Relaxed crystal structures

Ba6Co6O17 (Cm), relaxed in r2SCAN+U:
{"group": "Cm", "cell": {"a": 9.878, "b": 5.66, "c": 14.407, "beta": 90.09}, "sites": [["Ba", "2a", 0.99, 0, 0], ["Ba", "2a", 0.6666, 0, 0.2001], ["Ba", "2a", 0.6662, 0, 0.8129], ["Ba", "2a", 0.3304, 0, 0.362], ["Ba", "2a", 0.3301, 0, 0.6555], ["Ba", "2a", 0.6656, 0, 0.5128], ["Co", "2a", 0.3318, 0, 0.1303], ["Co", "2a", 0.3309, 0, 0.8816], ["Co", "2a", -0.0024, 0, 0.2501], ["Co", "2a", -0.0034, 0, 0.7618], ["Co", "2a", -0.0011, 0, 0.4205], ["Co", "2a", -0.0011, 0, 0.591], ["O", "2a", 0.7027, 0, 0.007], ["O", "2a", 0.3182, 0, 0.0087], ["O", "2a", 0.1656, 0, 0.1778], ["O", "4b", 0.9228, 0.2435, 0.169], ["O", "2a", 0.1607, 0, 0.8359], ["O", "4b", 0.9265, 0.2414, 0.8429], ["O", "2a", 0.8516, 0, 0.3351], ["O", "4b", 0.0686, 0.218, 0.3383], ["O", "2a", 0.8495, 0, 0.6735], ["O", "4b", 0.0685, 0.22, 0.6711], ["O", "2a", 0.1479, 0, 0.5054], ["O", "4b", 0.926, 0.2195, 0.505]]}

Ba8Co8O23 (P1), relaxed in r2SCAN+U:
{"group": "P1", "cell": {"a": 5.656, "b": 5.691, "c": 19.166, "alpha": 90.14, "beta": 90.04, "gamma": 119.78}, "sites": [["Ba", "1a", 0, 0, 0], ["Ba", "1a", 0.001, 0.0006, 0.5191], ["Ba", "1a", 0.0075, 0.0122, 0.2285], ["Ba", "1a", 0.3659, 0.7227, 0.3688], ["Ba", "1a", 0.6633, 0.3289, 0.6416], ["Ba", "1a", 0.6669, 0.336, 0.1095], ["Ba", "1a", 0.673, 0.335, 0.8783], ["Ba", "1a", 0.999, 0.9971, 0.7572], ["Co", "1a", 0.3282, 0.6621, 0.6845], ["Co", "1a", 0.3308, 0.6673, 0.0618], ["Co", "1a", 0.3325, 0.6675, 0.5565], ["Co", "1a", 0.3374, 0.6774, 0.1902], ["Co", "1a", 0.3406, 0.6686, 0.8108], ["Co", "1a", 0.3415, 0.6702, 0.9358], ["Co", "1a", 0.6697, 0.3387, 0.4664], ["Co", "1a", 0.6774, 0.3519, 0.2808], ["O", "1a", 0.0194, 0.5141, 0.4934], ["O", "1a", 0.0329, 0.5394, 0.2533], ["O", "1a", 0.0401, 0.5179, 0.7467], ["O", "1a", 0.0403, 0.5208, 0.9988], ["O", "1a", 0.1819, 0.8067, 0.6219], ["O", "1a", 0.1853, 0.3749, 0.6201], ["O", "1a", 0.1851, 0.8165, 0.1224], ["O", "1a", 0.1873, 0.3793, 0.1246], ["O", "1a", 0.193, 0.8147, 0.8728], ["O", "1a", 0.195, 0.3774, 0.8728], ["O", "1a", 0.4796, 0.9581, 0.7498], ["O", "1a", 0.4812, 0.5179, 0.7491], ["O", "1a", 0.4814, 0.9626, 0.9958], ["O", "1a", 0.4822, 0.5193, 0.9965], ["O", "1a", 0.4995, 0.5129, 0.4965], ["O", "1a", 0.5074, 0.0055, 0.503], ["O", "1a", 0.5076, 0.5356, 0.2514], ["O", "1a", 0.5158, 0.0125, 0.2435], ["O", "1a", 0.6186, 0.8066, 0.6239], ["O", "1a", 0.6245, 0.8141, 0.1206], ["O", "1a", 0.6349, 0.29, 0.3751], ["O", "1a", 0.6405, 0.8181, 0.8731], ["O", "1a", 0.9533, 0.9092, 0.3754]]}

Ba8Co8O23 (Cm), relaxed in r2SCAN+U:
{"group": "Cm", "cell": {"a": 9.831, "b": 5.643, "c": 19.067, "beta": 99.94}, "sites": [["Ba", "2a", 0, 0, 0], ["Ba", "2a", 0.0747, 0, 0.2313], ["Ba", "2a", 0.2141, 0, 0.6421], ["Ba", "2a", 0.2958, 0, 0.8762], ["Ba", "2a", 0.3706, 0, 0.1104], ["Ba", "2a", 0.5043, 0, 0.5214], ["Ba", "2a", 0.5888, 0, 0.7528], ["Ba", "2a", 0.7777, 0, 0.3764], ["Co", "2a", 0.1515, 0, 0.4638], ["Co", "2a", 0.4269, 0, 0.2889], ["Co", "2a", 0.6404, 0, 0.9304], ["Co", "2a", 0.6862, 0, 0.0616], ["Co", "2a", 0.7309, 0, 0.1926], ["Co", "2a", 0.851, 0, 0.5602], ["Co", "2a", 0.899, 0, 0.6913], ["Co", "2a", 0.9426, 0, 0.8221], ["O", "2a", 0.069, 0, 0.7554], ["O", "2a", 0.1359, 0, 0.3717], ["O", "2a", 0.4726, 0, 0.381], ["O", "2a", 0.5162, 0, 0.9948], ["O", "2a", 0.579, 0, 0.2479], ["O", "2a", 0.7288, 0, 0.6283], ["O", "2a", 0.8057, 0, 0.8773], ["O", "2a", 0.8553, 0, 0.1266], ["O", "2a", 0.9882, 0, 0.4963], ["O", "4b", 0.0541, 0.252, 0.8752], ["O", "4b", 0.1364, 0.281, 0.1243], ["O", "4b", 0.237, 0.2829, 0.9968], ["O", "4b", 0.2466, 0.2558, 0.502], ["O", "4b", 0.3266, 0.2576, 0.255], ["O", "4b", 0.3506, 0.2814, 0.7572], ["O", "4b", 0.4474, 0.2824, 0.6272]]}
